Relaxed crystal structures

Sm2NiP2 (P63/mmc), relaxed in r2SCAN:
{"group": "P6_3/mmc", "cell": {"a": 3.999, "c": 14.629}, "sites": [["Sm", "4f", "1/3", "2/3", 0.6159], ["Ni", "2b", 0, 0, 0.25], ["P", "2a", 0, 0, 0], ["P", "2c", "1/3", "2/3", 0.25]]}

Gd2PdAs2 (P63/mmc), relaxed in r2SCAN:
{"group": "P6_3/mmc", "cell": {"a": 4.274, "c": 14.309}, "sites": [["Gd", "4f", "1/3", "2/3", 0.6161], ["Pd", "2b", 0, 0, 0.25], ["As", "2a", 0, 0, 0], ["As", "2c", "1/3", "2/3", 0.25]]}

Sm2NiAs2 (P63/mmc), relaxed in r2SCAN:
{"group": "P6_3/mmc", "cell": {"a": 4.133, "c": 14.718}, "sites": [["Sm", "4f", "1/3", "2/3", 0.6176], ["Ni", "2b", 0, 0, 0.25], ["As", "2a", 0, 0, 0], ["As", "2c", "1/3", "2/3", 0.25]]}

Sm2PdP2 (P63/mmc), relaxed in r2SCAN:
{"group": "P6_3/mmc", "cell": {"a": 4.16, "c": 14.456}, "sites": [["Sm", "4f", "1/3", "2/3", 0.6141], ["Pd", "2b", 0, 0, 0.25], ["P", "2a", 0, 0, 0], ["P", "2c", "1/3", "2/3", 0.25]]}

Gd2NiAs2 (P63/mmc), relaxed in PBEsol:
{"group": "P6_3/mmc", "cell": {"a": 4.075, "c": 14.248}, "sites": [["Gd", "4f", "1/3", "2/3", 0.6176], ["Ni", "2b", 0, 0, 0.25], ["As", "2a", 0, 0, 0], ["As", "2c", "1/3", "2/3", 0.25]]}

Sm2PdAs2 (P63/mmc), relaxed in r2SCAN:
{"group": "P6_3/mmc", "cell": {"a": 4.298, "c": 14.471}, "sites": [["Sm", "4f", "1/3", "2/3", 0.6164], ["Pd", "2b", 0, 0, 0.25], ["As", "2a", 0, 0, 0], ["As", "2c", "1/3", "2/3", 0.25]]}

Pr2PdAs2 (P63/mmc), relaxed in r2SCAN:
{"group": "P6_3/mmc", "cell": {"a": 4.355, "c": 14.898}, "sites": [["Pr", "4f", "1/3", "2/3", 0.6169], ["Pd", "2b", 0, 0, 0.25], ["As", "2a", 0, 0, 0], ["As", "2c", "1/3", "2/3", 0.25]]}
